Relaxed structures from a DFT study of these cases:
- an inhibitor layer of phenol (bound by phenol + OH* → C6H5O* + H2O) on amorphous SiO2 with 4.1 OH per nm²
- a full inhibitor layer of phenol (bound by phenol + OH* → C6H5O* + H2O) on amorphous SiO2 with 4.1 OH per nm²

They can include metastable forms and reference structures, such as a clean host or a free molecule. Learned potentials proposed many of the starting structures, and made any amorphous part.

A slab (C30H32O60Si29), relaxed in r2SCAN+rVV10 with the first 34 atoms held:
151
Lattice="12.0481 0 0 -0.1842 12.0409 0 0 0 30" pbc="T T F"
H 6.495 8.504 6
H 1.397 2.37 6.221
H 5.891 4.253 6.189
H 11.44 11.547 6.235
O 0.269 11.591 6.618
O 0.771 2.226 6.933
O 8.161 3.645 7.092
H 10.633 4.226 7.212
Si 6.606 3.958 7.436
Si 6.571 8.685 7.449
Si 0.771 0.764 7.654
O 7.192 10.182 7.744
H 2.94 4.14 7.884
Si 9.444 3.98 8.027
O 5.941 2.668 8.148
O 7.549 7.546 8.092
O 5.076 8.57 8.086
O 2.237 0.405 8.21
O 6.488 5.182 8.481
O 9.145 0.083 8.704
O 11.695 0.874 8.784
O 9.067 5.368 8.81
O 3.884 10.753 8.875
O 9.703 2.679 8.951
Si 7.654 6.183 8.968
Si 7.948 10.878 9.001
Si 3.326 0.06 9.346
Si 10.2 1.178 9.301
Si 4.285 9.267 9.312
O 8.806 9.659 9.647
O 2.968 8.441 9.835
O 6.863 11.426 10.101
O 5.329 9.28 10.562
O 2.308 11.819 10.685
Si 3.008 4.3 9.329
O 3.007 5.894 9.467
O 4.47 1.164 9.661
Si 5.358 2.517 9.662
O 4.375 3.745 9.99
O 1.792 3.6 10.146
O 7.305 6.466 10.515
Si 2.849 7.024 10.581
O 6.531 2.632 10.789
O 10.344 1.107 10.905
Si 9.209 9.48 11.212
O 1.41 6.784 11.296
O 10.688 10.034 11.473
O 11.737 3.271 11.577
O 4.136 7.031 11.582
Si 1.306 3.318 11.667
O 9.024 7.965 11.72
Si 7.117 11.477 11.712
O 9.035 3.179 11.792
Si 10.45 2.365 11.93
Si 7.673 7.095 11.949
Si 4.973 8.397 11.92
O 7.948 0.864 12.044
Si 7.6 2.435 11.989
Si 2.02 0.299 12.136
O 8.189 10.358 12.093
O 1.99 1.935 12.213
O 0.329 11.843 12.345
O 6.415 7.972 12.514
O 1.719 4.573 12.643
Si 1.188 6.118 12.767
Si 11.433 10.622 12.779
O 5.892 11.293 12.76
O 3.982 9.253 12.864
O 7.985 5.945 13.026
O 2.771 11.617 13.244
O 0.257 9.367 13.302
O 10.71 1.824 13.421
O 11.735 6.085 13.393
O 7.044 2.758 13.483
O 1.934 7.203 13.73
O 10.393 11.258 13.867
H 5.836 4.829 14.031
Si 3.354 10.275 13.955
Si 1.138 8.496 14.349
H 3.477 4.263 14.437
Si 5.926 11.294 14.402
Si 10.245 0.698 14.477
Si 8.437 5.913 14.581
O 8.698 1.006 14.811
Si 7.324 1.864 14.82
H 0.941 2.21 14.808
O 9.698 6.917 14.811
O 8.939 4.42 14.918
C 5.308 5.277 14.864
Si 11.26 6.543 14.896
O 2.262 9.516 14.885
O 7.182 10.393 14.884
O 4.544 10.69 14.949
O 6.153 0.765 14.961
C 3.979 4.954 15.103
O 0.058 7.861 15.382
H 9.534 9.552 15.424
H 3.334 1.978 15.455
C 1.247 1.491 15.559
O 7.28 6.488 15.567
H 8.558 4.014 15.712
C 5.961 6.161 15.718
O 10.999 0.865 15.902
C 2.579 1.369 15.94
O 11.619 5.335 15.918
O 7.23 2.852 16.111
C 0.283 0.706 16.188
C 3.29 5.518 16.172
C 7.601 10.089 16.154
H 2.251 5.264 16.348
C 8.909 9.64 16.301
C 5.279 6.747 16.781
C 2.948 0.476 16.939
C 3.945 6.424 17
C 11.076 4.933 17.111
H 5.741 10.536 17.144
H 3.987 0.398 17.233
H 0.374 3.274 17.191
C 0.458 11.843 17.18
H 5.133 3.748 17.334
H 9.626 6.523 17.301
C 6.763 10.197 17.261
C 6.852 2.471 17.391
H 5.81 7.442 17.42
C 9.38 9.298 17.56
C 1.792 11.733 17.551
H 8.512 1.135 17.665
C 11.605 3.783 17.686
C 10.032 5.615 17.731
H 10.399 8.943 17.664
H 11.731 11.25 17.652
H 3.416 6.882 17.828
C 5.713 3.053 17.93
C 7.623 1.57 18.111
H 2.072 11.027 18.324
C 7.247 9.846 18.516
C 8.552 9.396 18.675
C 11.068 3.298 18.871
C 9.498 5.113 18.914
C 5.344 2.722 19.227
H 11.483 2.395 19.305
C 7.236 1.247 19.406
H 8.673 5.638 19.382
H 6.591 9.93 19.375
C 10.006 3.953 19.486
H 4.453 3.169 19.654
H 8.922 9.124 19.656
H 7.83 0.539 19.972
C 6.104 1.824 19.969
H 9.577 3.562 20.401
H 5.815 1.575 20.983
